Relaxed surfaces of CdBi2O4 (I4/mmm)

Miller indices refer to the conventional cell with roughly a = 3.8 Å, c = 15.2 Å. A slab's termination, or an adsorbate's site, needn't be the most stable one. Unless it was free, the lattice is the bulk crystal's, which may come from another functional.

A (001) slab (4 Bi, 2 Cd and 8 O atoms), relaxed in r2SCAN:
14
Lattice="3.8657 0 0 0 3.8657 0 0 0 27.3109" pbc="T T F"
Bi 0 0 7.228
O 1.933 0 8.206
O 0 1.933 8.206
Cd 1.933 1.933 9.659
O 1.933 0 11.111
O 0 1.933 11.111
Bi 0 0 12.088
Bi 1.933 1.933 15.223
O 1.933 0 16.2
O 0 1.933 16.2
Cd 0 0 17.652
O 1.933 0 19.105
O 0 1.933 19.105
Bi 1.933 1.933 20.083
